Relaxed surfaces of UTaO5 (Pbcm)

Miller indices refer to the conventional cell with roughly a = 4.0 Å, b = 12.8 Å, c = 7.5 Å. A slab's termination, or an adsorbate's site, needn't be the most stable one. Unless it was free, the lattice is the bulk crystal's, which may come from another functional.

A (011) slab with O added as an adsorbate (O81Ta16U16), relaxed in r2SCAN+U with the first 32 atoms held:
113
Lattice="8.1429 0 0 0 14.9282 0 0 0 27.8382" pbc="T T F"
O 0.079 11.88 6.505
O 4.149 11.879 6.505
O 0.067 8.523 6.67
O 4.138 8.522 6.671
O 0.053 0.907 7.229
O 4.124 0.908 7.229
O 2.095 2.875 7.474
O 6.168 2.875 7.473
Ta 0.284 10.298 7.567
O 2.102 10.258 7.618
Ta 4.355 10.298 7.567
O 6.174 10.259 7.617
U 0.025 13.641 7.739
U 4.096 13.641 7.738
O 2.061 13.653 7.757
O 6.132 13.652 7.753
Ta 3.899 2.672 7.854
Ta 7.971 2.671 7.855
O 2.067 6.805 7.919
O 6.139 6.804 7.918
U 0.031 6.959 8.016
U 4.102 6.96 8.017
O 0.065 4.616 8.483
O 4.136 4.617 8.48
O 0.099 8.903 9.144
O 4.171 8.903 9.144
O 0.079 11.729 9.07
O 4.152 11.729 9.071
O 3.953 2.298 9.677
O 8.024 2.297 9.678
O 4.024 14.28 9.858
O 8.093 14.28 9.858
O 0.085 6.555 10.33
O 4.161 6.554 10.327
O 2.097 4.405 10.833
O 6.153 4.408 10.854
U 0.055 4.463 10.859
U 4.125 4.451 10.853
O 2.168 8.408 11.035
Ta 4.439 8.446 11.028
O 6.241 8.41 11.042
Ta 0.366 8.452 11.038
O 1.912 0.922 11.064
Ta 3.715 0.872 11.115
O 5.983 0.92 11.062
Ta 7.786 0.864 11.098
U 0.044 12.308 11.165
U 4.115 12.326 11.159
O 2.08 12.361 11.186
O 6.149 12.356 11.193
O 0.092 10.24 11.762
O 4.154 10.24 11.762
O 3.998 2.429 12.324
O 8.068 2.44 12.298
O 3.969 14.421 12.429
O 8.043 14.416 12.421
O 0.107 7.902 12.937
O 4.157 7.889 12.914
O 0.092 4.971 12.998
O 4.125 4.952 13.023
O 3.961 12.079 13.573
O 8.049 12.062 13.583
O 6.05 9.949 14.149
Ta 4.428 6.512 14.226
O 2.011 9.929 14.209
U 4.031 9.981 14.192
O 6.232 6.448 14.268
Ta 0.343 6.538 14.274
O 2.149 6.489 14.338
U 8.099 9.955 14.271
O 1.88 13.916 14.299
Ta 3.681 13.872 14.304
O 5.949 13.897 14.292
Ta 7.751 13.858 14.281
U 8.079 2.936 14.408
U 4.006 2.943 14.455
O 1.973 2.967 14.458
O 6.04 2.998 14.461
O 3.971 0.843 15.01
O 8.025 0.842 14.988
O 4.21 8.032 15.512
O 0.112 4.992 15.599
O 0.031 8.037 15.561
O 4.19 5.076 15.663
O 3.942 13.41 16.187
O 8.021 13.423 16.171
O 4.027 10.591 16.276
O 8.029 10.622 16.255
O 8.03 2.735 16.877
O 3.96 2.778 16.884
U 4.006 0.439 17.319
U 8.079 0.443 17.287
O 1.98 0.593 17.396
O 6.03 0.582 17.4
Ta 0.116 4.643 17.432
O 2.184 8.659 17.409
Ta 4.216 4.697 17.48
U 4.059 8.671 17.627
Ta 3.75 12.036 17.745
O 1.935 12.057 17.692
O 5.995 12.077 17.717
Ta 7.811 12.06 17.715
O 7.933 6.466 17.817
O 5.943 8.65 17.829
O 1.908 4.532 17.864
O 6.012 4.487 17.877
U 0.029 8.595 17.896
O 3.985 6.489 18.076
O 8.046 13.819 18.637
O 3.96 13.784 18.661
O 3.932 10.417 18.808
O 8.031 10.487 18.784
O 0.462 8.152 19.582

A (011) slab with O2H added as an adsorbate (HO82Ta16U16, net moment 1 μB), relaxed in r2SCAN+U with the first 32 atoms held:
115
Lattice="8.1429 0 0 0 14.9282 0 0 0 27.8382" pbc="T T F"
O 0.079 11.88 6.505
O 4.149 11.879 6.505
O 0.067 8.523 6.67
O 4.138 8.522 6.671
O 0.053 0.907 7.229
O 4.124 0.908 7.229
O 2.095 2.875 7.474
O 6.168 2.875 7.473
Ta 0.284 10.298 7.567
O 2.102 10.258 7.618
Ta 4.355 10.298 7.567
O 6.174 10.259 7.617
U 0.025 13.641 7.739
U 4.096 13.641 7.738
O 2.061 13.653 7.757
O 6.132 13.652 7.753
Ta 3.899 2.672 7.854
Ta 7.971 2.671 7.855
O 2.067 6.805 7.919
O 6.139 6.804 7.918
U 0.031 6.959 8.016
U 4.102 6.96 8.017
O 0.065 4.616 8.483
O 4.136 4.617 8.48
O 0.099 8.903 9.144
O 4.171 8.903 9.144
O 0.079 11.729 9.07
O 4.152 11.729 9.071
O 3.953 2.298 9.677
O 8.024 2.297 9.678
O 4.024 14.28 9.858
O 8.093 14.28 9.858
O 0.088 6.555 10.327
O 4.164 6.554 10.328
O 2.099 4.404 10.832
U 4.127 4.448 10.85
O 6.155 4.405 10.851
U 0.057 4.461 10.857
O 2.174 8.41 11.031
Ta 4.44 8.445 11.026
O 6.242 8.414 11.038
Ta 0.372 8.455 11.032
O 1.916 0.922 11.067
Ta 3.72 0.872 11.12
O 5.988 0.92 11.067
Ta 7.791 0.867 11.105
U 0.046 12.313 11.163
U 4.117 12.331 11.157
O 2.083 12.365 11.185
O 6.15 12.359 11.193
O 0.096 10.243 11.761
O 4.154 10.241 11.761
O 4.001 2.426 12.33
O 8.075 2.438 12.306
O 3.973 14.42 12.436
O 8.051 14.415 12.426
O 0.104 7.897 12.913
O 4.161 7.898 12.917
O 0.087 4.962 12.997
O 4.128 4.95 13.019
O 3.971 12.081 13.574
O 8.053 12.061 13.587
Ta 4.423 6.503 14.216
O 2.018 9.93 14.194
U 4.027 9.984 14.172
O 6.036 9.951 14.151
O 6.226 6.446 14.259
Ta 0.347 6.538 14.253
O 2.153 6.486 14.312
U 8.096 9.954 14.264
O 1.892 13.913 14.307
Ta 3.694 13.87 14.315
O 5.962 13.899 14.301
Ta 7.764 13.86 14.29
U 8.09 2.942 14.422
U 4.018 2.939 14.468
O 1.986 2.971 14.473
O 6.051 2.996 14.467
O 3.982 0.836 15.022
O 8.039 0.848 14.99
O 4.18 8.015 15.527
O 0.023 8.05 15.49
O 0.125 5.02 15.616
O 4.192 5.082 15.662
O 3.96 13.396 16.197
O 8.041 13.437 16.18
O 4.018 10.557 16.296
O 8.044 10.646 16.251
O 8.064 2.748 16.88
O 3.995 2.785 16.88
U 4.031 0.434 17.323
U 8.103 0.452 17.291
O 2.007 0.592 17.404
O 6.053 0.585 17.404
Ta 0.167 4.671 17.446
Ta 4.233 4.716 17.483
O 1.949 8.651 17.532
U 4.073 8.682 17.594
O 1.964 12.064 17.709
O 6.016 12.072 17.724
Ta 7.835 12.062 17.728
U 0.011 8.639 17.842
O 6.179 8.666 17.805
Ta 3.776 12.027 17.771
O 1.968 4.529 17.855
O 6.029 4.512 17.875
O 8.026 6.48 17.874
O 4.021 6.523 18.071
O 8.065 13.827 18.644
O 3.99 13.779 18.674
O 3.958 10.391 18.825
O 8.074 10.509 18.816
O 0.384 8.139 19.905
O 1.179 7.015 20.257
H 1.528 7.326 21.105

A (011) slab with O2H added as an adsorbate (HO82Ta16U16, net moment 1 μB), relaxed in r2SCAN+U with the first 32 atoms held:
115
Lattice="8.1429 0 0 0 14.9282 0 0 0 27.8382" pbc="T T F"
O 0.079 11.88 6.505
O 4.149 11.879 6.505
O 0.067 8.523 6.67
O 4.138 8.522 6.671
O 0.053 0.907 7.229
O 4.124 0.908 7.229
O 2.095 2.875 7.474
O 6.168 2.875 7.473
Ta 0.284 10.298 7.567
O 2.102 10.258 7.618
Ta 4.355 10.298 7.567
O 6.174 10.259 7.617
U 0.025 13.641 7.739
U 4.096 13.641 7.738
O 2.061 13.653 7.757
O 6.132 13.652 7.753
Ta 3.899 2.672 7.854
Ta 7.971 2.671 7.855
O 2.067 6.805 7.919
O 6.139 6.804 7.918
U 0.031 6.959 8.016
U 4.102 6.96 8.017
O 0.065 4.616 8.483
O 4.136 4.617 8.48
O 0.099 8.903 9.144
O 4.171 8.903 9.144
O 0.079 11.729 9.07
O 4.152 11.729 9.071
O 3.953 2.298 9.677
O 8.024 2.297 9.678
O 4.024 14.28 9.858
O 8.093 14.28 9.858
O 0.089 6.557 10.324
O 4.163 6.553 10.33
O 2.098 4.404 10.837
O 6.152 4.405 10.848
U 4.125 4.448 10.852
U 0.054 4.463 10.859
O 2.176 8.414 11.032
Ta 4.439 8.446 11.026
O 6.241 8.415 11.036
Ta 0.373 8.456 11.031
O 1.916 0.922 11.067
Ta 3.719 0.874 11.121
O 5.986 0.92 11.066
Ta 7.789 0.869 11.105
U 0.045 12.312 11.164
U 4.116 12.33 11.158
O 2.081 12.361 11.188
O 6.15 12.359 11.192
O 0.092 10.242 11.763
O 4.156 10.241 11.765
O 4 2.426 12.333
O 8.072 2.436 12.309
O 3.972 14.42 12.436
O 8.048 14.416 12.425
O 0.098 7.891 12.907
O 4.161 7.897 12.919
O 4.129 4.948 13.024
O 0.078 4.964 12.991
O 3.97 12.079 13.578
O 8.047 12.061 13.586
Ta 4.417 6.504 14.22
O 2.012 9.936 14.187
O 6.033 9.948 14.168
U 4.022 9.982 14.182
Ta 0.343 6.54 14.253
O 2.15 6.479 14.308
O 6.22 6.451 14.269
U 8.092 9.954 14.259
O 1.889 13.91 14.307
Ta 3.69 13.869 14.314
O 5.958 13.9 14.302
Ta 7.76 13.859 14.288
U 8.086 2.938 14.428
U 4.014 2.942 14.472
O 1.984 2.973 14.474
O 6.045 2.993 14.474
O 3.977 0.837 15.026
O 8.038 0.843 14.99
O 4.157 8.015 15.527
O 0.031 8.055 15.484
O 0.118 5.022 15.609
O 4.193 5.081 15.671
O 3.957 13.4 16.199
O 8.038 13.431 16.178
O 3.999 10.561 16.301
O 8.043 10.641 16.252
O 3.996 2.783 16.899
O 8.059 2.755 16.86
U 4.029 0.431 17.323
U 8.101 0.452 17.294
O 1.999 0.595 17.41
O 6.057 0.589 17.406
Ta 0.148 4.672 17.44
Ta 4.246 4.714 17.489
O 1.957 8.65 17.561
U 4.055 8.682 17.602
O 1.957 12.066 17.717
O 6.017 12.069 17.721
Ta 7.835 12.059 17.717
O 8.029 6.507 17.843
U 8.137 8.639 17.842
O 6.145 8.673 17.758
Ta 3.77 12.023 17.775
O 1.939 4.527 17.862
O 6.052 4.519 17.872
O 4.013 6.5 18.096
O 8.061 13.822 18.64
O 3.989 13.785 18.675
O 3.96 10.406 18.835
O 8.071 10.491 18.809
O 0.267 8.102 19.909
O 0.823 6.886 20.38
H 1.073 7.154 21.274

A (011) slab with O2H added as an adsorbate (HO82Ta16U16, net moment 1 μB), relaxed in r2SCAN+U with the first 32 atoms held:
115
Lattice="8.1429 0 0 0 14.9282 0 0 0 27.8382" pbc="T T F"
O 0.079 11.88 6.505
O 4.149 11.879 6.505
O 0.067 8.523 6.67
O 4.138 8.522 6.671
O 0.053 0.907 7.229
O 4.124 0.908 7.229
O 2.095 2.875 7.474
O 6.168 2.875 7.473
Ta 0.284 10.298 7.567
O 2.102 10.258 7.618
Ta 4.355 10.298 7.567
O 6.174 10.259 7.617
U 0.025 13.641 7.739
U 4.096 13.641 7.738
O 2.061 13.653 7.757
O 6.132 13.652 7.753
Ta 3.899 2.672 7.854
Ta 7.971 2.671 7.855
O 2.067 6.805 7.919
O 6.139 6.804 7.918
U 0.031 6.959 8.016
U 4.102 6.96 8.017
O 0.065 4.616 8.483
O 4.136 4.617 8.48
O 0.099 8.903 9.144
O 4.171 8.903 9.144
O 0.079 11.729 9.07
O 4.152 11.729 9.071
O 3.953 2.298 9.677
O 8.024 2.297 9.678
O 4.024 14.28 9.858
O 8.093 14.28 9.858
O 0.086 6.554 10.327
O 4.161 6.552 10.329
O 2.097 4.406 10.838
O 6.151 4.405 10.849
U 0.053 4.464 10.858
U 4.124 4.451 10.852
O 2.172 8.408 11.033
Ta 4.438 8.446 11.029
O 6.24 8.411 11.039
Ta 0.37 8.453 11.034
O 1.914 0.922 11.062
Ta 3.717 0.869 11.114
O 5.985 0.919 11.063
Ta 7.788 0.863 11.097
U 0.045 12.307 11.167
U 4.115 12.324 11.162
O 2.081 12.361 11.189
O 6.149 12.357 11.194
O 0.093 10.239 11.759
O 4.153 10.238 11.764
O 4 2.427 12.326
O 8.073 2.436 12.301
O 3.97 14.423 12.435
O 8.051 14.421 12.424
O 0.102 7.889 12.916
O 4.161 7.885 12.917
O 4.128 4.941 13.031
O 0.077 4.956 13.001
O 3.971 12.083 13.575
O 8.046 12.068 13.576
Ta 4.417 6.511 14.232
O 2.017 9.933 14.192
O 6.032 9.938 14.159
U 4.025 9.978 14.193
O 6.222 6.45 14.281
Ta 0.341 6.543 14.268
O 2.148 6.474 14.323
U 8.094 9.951 14.269
O 1.89 13.914 14.31
Ta 3.692 13.871 14.31
O 5.96 13.909 14.295
Ta 7.761 13.861 14.283
U 4.015 2.945 14.449
U 8.087 2.942 14.403
O 1.984 2.978 14.46
O 6.047 2.996 14.46
O 3.977 0.848 15.023
O 8.039 0.85 14.994
O 4.164 8.017 15.525
O 0.039 8.051 15.507
O 0.116 5.005 15.614
O 4.197 5.065 15.672
O 8.027 10.689 16.209
O 3.964 13.403 16.193
O 8.027 13.434 16.177
O 4.003 10.572 16.296
O 8.051 2.746 16.895
O 3.986 2.774 16.931
U 4.026 0.432 17.323
U 8.098 0.436 17.292
O 1.997 0.583 17.403
O 6.052 0.578 17.406
Ta 0.137 4.637 17.438
Ta 4.25 4.689 17.487
O 2.146 8.609 17.547
U 4.029 8.658 17.641
Ta 7.836 12.049 17.706
O 1.952 12.064 17.703
O 6.019 12.055 17.737
O 7.991 6.503 17.837
O 5.913 8.646 17.799
Ta 3.766 12.025 17.756
O 1.921 4.527 17.871
O 6.053 4.506 17.875
U 8.114 8.57 17.915
O 3.999 6.474 18.102
O 8.063 13.807 18.64
O 3.984 13.779 18.669
O 3.939 10.412 18.829
O 8.091 10.449 18.772
O 0.236 8.04 19.953
O 0.387 6.738 20.52
H 0.486 6.98 21.453

A (011) slab with O2H added as an adsorbate (HO82Ta16U16, net moment 1 μB), relaxed in r2SCAN+U with the first 32 atoms held:
115
Lattice="8.1429 0 0 0 14.9282 0 0 0 27.8382" pbc="T T F"
O 0.079 11.88 6.505
O 4.149 11.879 6.505
O 0.067 8.523 6.67
O 4.138 8.522 6.671
O 0.053 0.907 7.229
O 4.124 0.908 7.229
O 2.095 2.875 7.474
O 6.168 2.875 7.473
Ta 0.284 10.298 7.567
O 2.102 10.258 7.618
Ta 4.355 10.298 7.567
O 6.174 10.259 7.617
U 0.025 13.641 7.739
U 4.096 13.641 7.738
O 2.061 13.653 7.757
O 6.132 13.652 7.753
Ta 3.899 2.672 7.854
Ta 7.971 2.671 7.855
O 2.067 6.805 7.919
O 6.139 6.804 7.918
U 0.031 6.959 8.016
U 4.102 6.96 8.017
O 0.065 4.616 8.483
O 4.136 4.617 8.48
O 0.099 8.903 9.144
O 4.171 8.903 9.144
O 0.079 11.729 9.07
O 4.152 11.729 9.071
O 3.953 2.298 9.677
O 8.024 2.297 9.678
O 4.024 14.28 9.858
O 8.093 14.28 9.858
O 0.089 6.555 10.326
O 4.162 6.554 10.329
O 2.099 4.406 10.836
O 6.152 4.405 10.848
U 4.125 4.449 10.852
U 0.055 4.463 10.856
O 2.174 8.412 11.033
Ta 4.44 8.446 11.027
O 6.241 8.414 11.036
Ta 0.371 8.455 11.032
O 1.916 0.922 11.066
Ta 3.719 0.872 11.12
O 5.988 0.919 11.066
Ta 7.791 0.865 11.103
U 0.045 12.311 11.164
U 4.116 12.33 11.158
O 2.081 12.362 11.187
O 6.15 12.36 11.192
O 0.091 10.242 11.76
O 4.155 10.241 11.763
O 4.001 2.426 12.332
O 8.074 2.436 12.307
O 3.973 14.421 12.436
O 8.051 14.415 12.424
O 0.098 7.893 12.91
O 4.163 7.894 12.918
O 4.13 4.945 13.026
O 0.08 4.962 12.992
O 3.973 12.079 13.576
O 8.048 12.061 13.585
Ta 4.419 6.505 14.223
O 2.015 9.931 14.182
O 6.032 9.944 14.167
U 4.024 9.979 14.182
Ta 0.343 6.536 14.251
O 2.149 6.476 14.307
O 6.223 6.451 14.271
U 8.094 9.954 14.261
O 1.892 13.91 14.308
Ta 3.694 13.868 14.314
O 5.962 13.903 14.301
Ta 7.764 13.859 14.288
U 8.088 2.939 14.42
U 4.016 2.942 14.467
O 1.986 2.975 14.472
O 6.047 2.993 14.47
O 3.979 0.839 15.027
O 8.042 0.845 14.989
O 4.155 8.012 15.526
O 0.035 8.054 15.487
O 0.119 5.017 15.609
O 4.195 5.078 15.672
O 8.047 10.65 16.243
O 3.962 13.399 16.197
O 8.039 13.434 16.179
O 3.997 10.559 16.3
O 3.997 2.782 16.91
O 8.06 2.754 16.869
U 4.031 0.431 17.323
U 8.103 0.449 17.294
O 2 0.589 17.407
O 6.06 0.584 17.402
Ta 0.149 4.666 17.439
Ta 4.25 4.711 17.491
O 1.959 8.634 17.584
U 4.053 8.678 17.607
O 6.14 8.675 17.75
O 1.959 12.068 17.716
O 6.022 12.065 17.724
Ta 7.84 12.06 17.722
O 8.024 6.507 17.838
U 8.131 8.626 17.841
Ta 3.773 12.022 17.774
O 1.939 4.531 17.864
O 6.054 4.517 17.873
O 4.017 6.498 18.1
O 8.063 13.819 18.644
O 3.992 13.784 18.674
O 3.96 10.408 18.835
O 8.082 10.484 18.8
O 0.206 8.085 19.909
O 0.621 6.832 20.429
H 0.825 7.093 21.339

A (011) slab with O2H added as an adsorbate (HO82Ta16U16, net moment 1 μB), relaxed in r2SCAN+U with the first 32 atoms held:
115
Lattice="8.1429 0 0 0 14.9282 0 0 0 27.8382" pbc="T T F"
O 0.079 11.88 6.505
O 4.149 11.879 6.505
O 0.067 8.523 6.67
O 4.138 8.522 6.671
O 0.053 0.907 7.229
O 4.124 0.908 7.229
O 2.095 2.875 7.474
O 6.168 2.875 7.473
Ta 0.284 10.298 7.567
O 2.102 10.258 7.618
Ta 4.355 10.298 7.567
O 6.174 10.259 7.617
U 0.025 13.641 7.739
U 4.096 13.641 7.738
O 2.061 13.653 7.757
O 6.132 13.652 7.753
Ta 3.899 2.672 7.854
Ta 7.971 2.671 7.855
O 2.067 6.805 7.919
O 6.139 6.804 7.918
U 0.031 6.959 8.016
U 4.102 6.96 8.017
O 0.065 4.616 8.483
O 4.136 4.617 8.48
O 0.099 8.903 9.144
O 4.171 8.903 9.144
O 0.079 11.729 9.07
O 4.152 11.729 9.071
O 3.953 2.298 9.677
O 8.024 2.297 9.678
O 4.024 14.28 9.858
O 8.093 14.28 9.858
O 0.082 6.562 10.332
O 4.162 6.561 10.331
O 2.094 4.412 10.84
O 6.15 4.405 10.845
U 0.051 4.464 10.858
U 4.122 4.451 10.855
O 2.168 8.42 11.036
O 6.237 8.424 11.044
Ta 0.365 8.46 11.035
Ta 4.434 8.451 11.028
O 1.919 0.92 11.072
Ta 3.723 0.873 11.123
O 5.992 0.916 11.075
Ta 7.795 0.865 11.106
U 0.045 12.307 11.162
U 4.116 12.33 11.157
O 2.084 12.354 11.188
O 6.148 12.355 11.192
O 0.088 10.247 11.767
O 4.153 10.243 11.788
O 4 2.436 12.32
O 8.076 2.446 12.296
O 3.974 14.397 12.419
O 8.057 14.394 12.413
O 0.093 7.926 12.931
O 4.155 7.911 12.918
O 0.065 4.992 12.988
O 4.13 4.972 13.014
O 8.044 12.025 13.61
O 3.971 12.051 13.607
O 2.111 9.911 14.139
Ta 4.408 6.517 14.234
O 5.935 9.948 14.169
U 4.023 9.965 14.21
Ta 0.332 6.543 14.26
O 2.136 6.483 14.308
O 6.214 6.484 14.29
U 8.095 9.948 14.313
O 1.885 13.89 14.291
Ta 3.688 13.872 14.311
O 5.962 13.888 14.276
Ta 7.762 13.858 14.285
U 8.081 2.94 14.418
U 4.009 2.947 14.464
O 1.978 2.989 14.462
O 6.042 2.996 14.458
O 8.035 0.846 14.947
O 3.965 0.844 14.975
O 0.041 8.1 15.487
O 4.115 8.071 15.462
O 0.11 5.036 15.615
O 4.195 5.094 15.673
O 3.967 10.626 16.222
O 8.045 10.723 16.165
O 3.974 13.448 16.181
O 8.038 13.478 16.173
O 8.057 2.732 16.813
O 3.998 2.755 16.844
U 4.025 0.462 17.319
U 8.097 0.475 17.288
O 1.994 0.623 17.412
O 6.053 0.618 17.401
Ta 0.155 4.645 17.44
Ta 4.263 4.695 17.493
O 2.056 8.639 17.589
O 5.992 8.682 17.649
U 4.002 8.669 17.666
O 1.94 12.123 17.658
O 6.018 12.098 17.674
Ta 7.836 12.103 17.718
Ta 3.757 12.059 17.755
O 1.942 4.461 17.854
O 6.072 4.465 17.856
O 8.065 6.443 17.939
U 8.068 8.583 17.991
O 4.016 6.414 18.147
O 8.046 13.847 18.645
O 3.98 13.814 18.663
O 3.939 10.513 18.835
O 8.097 10.558 18.796
O 7.635 8.172 20.073
O 0.893 8.466 20.267
H 0.868 9.408 20.516

A (011) slab with O2H added as an adsorbate (HO82Ta16U16, net moment 1 μB), relaxed in r2SCAN+U with the first 32 atoms held:
115
Lattice="8.1429 0 0 0 14.9282 0 0 0 27.8382" pbc="T T F"
O 0.079 11.88 6.505
O 4.149 11.879 6.505
O 0.067 8.523 6.67
O 4.138 8.522 6.671
O 0.053 0.907 7.229
O 4.124 0.908 7.229
O 2.095 2.875 7.474
O 6.168 2.875 7.473
Ta 0.284 10.298 7.567
O 2.102 10.258 7.618
Ta 4.355 10.298 7.567
O 6.174 10.259 7.617
U 0.025 13.641 7.739
U 4.096 13.641 7.738
O 2.061 13.653 7.757
O 6.132 13.652 7.753
Ta 3.899 2.672 7.854
Ta 7.971 2.671 7.855
O 2.067 6.805 7.919
O 6.139 6.804 7.918
U 0.031 6.959 8.016
U 4.102 6.96 8.017
O 0.065 4.616 8.483
O 4.136 4.617 8.48
O 0.099 8.903 9.144
O 4.171 8.903 9.144
O 0.079 11.729 9.07
O 4.152 11.729 9.071
O 3.953 2.298 9.677
O 8.024 2.297 9.678
O 4.024 14.28 9.858
O 8.093 14.28 9.858
O 0.079 6.554 10.331
O 4.152 6.552 10.329
O 2.088 4.41 10.844
O 6.148 4.409 10.85
U 0.047 4.467 10.854
U 4.118 4.459 10.854
O 2.16 8.41 11.042
Ta 4.43 8.448 11.038
O 6.233 8.408 11.044
Ta 0.357 8.455 11.045
O 1.916 0.921 11.058
Ta 3.718 0.869 11.101
O 5.986 0.92 11.06
Ta 7.788 0.858 11.092
U 0.045 12.304 11.171
U 4.117 12.314 11.16
O 2.081 12.355 11.192
O 6.15 12.358 11.191
O 0.081 10.24 11.766
O 4.153 10.238 11.767
O 4.003 2.439 12.306
O 8.079 2.446 12.283
O 3.985 14.427 12.423
O 8.059 14.428 12.422
O 0.092 7.887 12.933
O 4.156 7.876 12.921
O 0.056 4.948 13.025
O 4.121 4.943 13.043
O 3.974 12.077 13.575
O 8.037 12.072 13.586
O 2.003 9.943 14.203
O 6.033 9.936 14.202
U 4.017 9.969 14.238
O 2.126 6.465 14.34
Ta 4.395 6.528 14.273
O 6.202 6.461 14.322
Ta 0.319 6.557 14.305
U 8.088 9.954 14.303
O 1.895 13.917 14.285
Ta 3.695 13.863 14.281
O 5.964 13.923 14.292
Ta 7.766 13.866 14.286
O 1.991 3.01 14.431
U 4.02 2.984 14.411
O 6.05 3.013 14.426
U 8.093 2.983 14.364
O 3.972 0.87 14.998
O 8.046 0.884 14.977
O 4.116 8.041 15.514
O 0.041 8.063 15.534
O 0.099 4.999 15.637
O 4.183 5.043 15.688
O 3.984 13.464 16.173
O 8.061 13.494 16.167
O 3.98 10.636 16.315
O 8.039 10.721 16.251
O 8.073 2.694 16.929
O 4.015 2.701 16.966
U 4.038 0.459 17.23
U 8.109 0.536 17.258
O 1.899 0.639 17.327
O 6.174 0.627 17.332
Ta 0.158 4.667 17.475
Ta 4.264 4.682 17.517
O 2.066 8.663 17.638
U 4.012 8.679 17.696
O 6.001 8.701 17.697
Ta 7.86 12.098 17.713
O 1.971 12.174 17.717
O 6.034 12.164 17.73
Ta 3.79 12.045 17.779
O 1.954 4.467 17.86
O 6.085 4.474 17.86
O 8.096 6.455 17.949
U 8.078 8.632 17.971
O 4.029 6.411 18.15
O 4.002 13.938 18.623
O 8.078 13.946 18.595
O 8.107 10.612 18.85
O 3.95 10.549 18.898
O 7.608 8.2 20.038
O 0.857 8.499 20.271
H 0.818 9.446 20.504

A (011) slab with O2H added as an adsorbate (HO82Ta16U16, net moment 1 μB), relaxed in r2SCAN+U with the first 32 atoms held:
115
Lattice="8.1429 0 0 0 14.9282 0 0 0 27.8382" pbc="T T F"
O 0.079 11.88 6.505
O 4.149 11.879 6.505
O 0.067 8.523 6.67
O 4.138 8.522 6.671
O 0.053 0.907 7.229
O 4.124 0.908 7.229
O 2.095 2.875 7.474
O 6.168 2.875 7.473
Ta 0.284 10.298 7.567
O 2.102 10.258 7.618
Ta 4.355 10.298 7.567
O 6.174 10.259 7.617
U 0.025 13.641 7.739
U 4.096 13.641 7.738
O 2.061 13.653 7.757
O 6.132 13.652 7.753
Ta 3.899 2.672 7.854
Ta 7.971 2.671 7.855
O 2.067 6.805 7.919
O 6.139 6.804 7.918
U 0.031 6.959 8.016
U 4.102 6.96 8.017
O 0.065 4.616 8.483
O 4.136 4.617 8.48
O 0.099 8.903 9.144
O 4.171 8.903 9.144
O 0.079 11.729 9.07
O 4.152 11.729 9.071
O 3.953 2.298 9.677
O 8.024 2.297 9.678
O 4.024 14.28 9.858
O 8.093 14.28 9.858
O 0.087 6.556 10.324
O 4.161 6.552 10.331
O 2.096 4.407 10.839
O 6.151 4.405 10.845
U 4.124 4.452 10.848
U 0.053 4.462 10.858
O 2.173 8.412 11.034
Ta 4.437 8.449 11.028
O 6.238 8.413 11.035
Ta 0.37 8.454 11.034
O 1.918 0.924 11.064
Ta 3.721 0.872 11.119
O 5.989 0.917 11.068
Ta 7.792 0.863 11.103
U 0.045 12.308 11.168
U 4.117 12.331 11.158
O 2.082 12.36 11.191
O 6.15 12.361 11.193
O 0.087 10.241 11.763
O 4.154 10.243 11.761
O 4.003 2.426 12.33
O 8.078 2.436 12.303
O 3.972 14.426 12.438
O 8.06 14.412 12.422
O 0.093 7.891 12.91
O 4.159 7.893 12.916
O 4.132 4.939 13.032
O 0.068 4.964 12.995
O 3.981 12.084 13.575
O 8.048 12.062 13.588
Ta 4.404 6.51 14.225
O 2.011 9.943 14.176
O 6.026 9.934 14.172
U 4.018 9.984 14.181
Ta 0.34 6.539 14.254
O 2.147 6.466 14.296
O 6.208 6.465 14.284
U 8.089 9.952 14.27
O 1.905 13.91 14.316
Ta 3.706 13.873 14.317
O 5.968 13.914 14.295
Ta 7.77 13.864 14.29
U 8.095 2.94 14.417
U 4.024 2.949 14.453
O 1.992 2.983 14.469
O 6.056 2.996 14.459
O 8.053 0.844 14.983
O 3.986 0.851 15.034
O 4.1 8.011 15.521
O 0.043 8.054 15.492
O 0.118 5.025 15.611
O 4.199 5.063 15.672
O 8.038 10.646 16.247
O 3.989 13.406 16.198
O 8.042 13.432 16.179
O 3.981 10.559 16.298
O 8.074 2.749 16.859
O 4.024 2.784 16.953
U 4.049 0.43 17.326
U 8.12 0.455 17.294
O 2.012 0.588 17.399
O 6.083 0.585 17.4
Ta 0.162 4.66 17.438
Ta 4.28 4.703 17.492
U 4.004 8.672 17.602
O 6.101 8.688 17.573
O 1.929 8.654 17.653
O 1.981 12.087 17.707
O 6.035 12.061 17.738
Ta 7.856 12.069 17.723
Ta 3.792 12.021 17.775
O 1.943 4.503 17.874
O 6.096 4.54 17.863
O 8.122 6.51 17.874
U 8.067 8.626 17.858
O 4.012 6.487 18.099
O 8.08 13.82 18.647
O 4.011 13.791 18.676
O 3.962 10.41 18.838
O 8.141 10.511 18.812
O 7.31 8.186 19.869
O 0.55 8.269 20.226
H 0.624 9.194 20.528
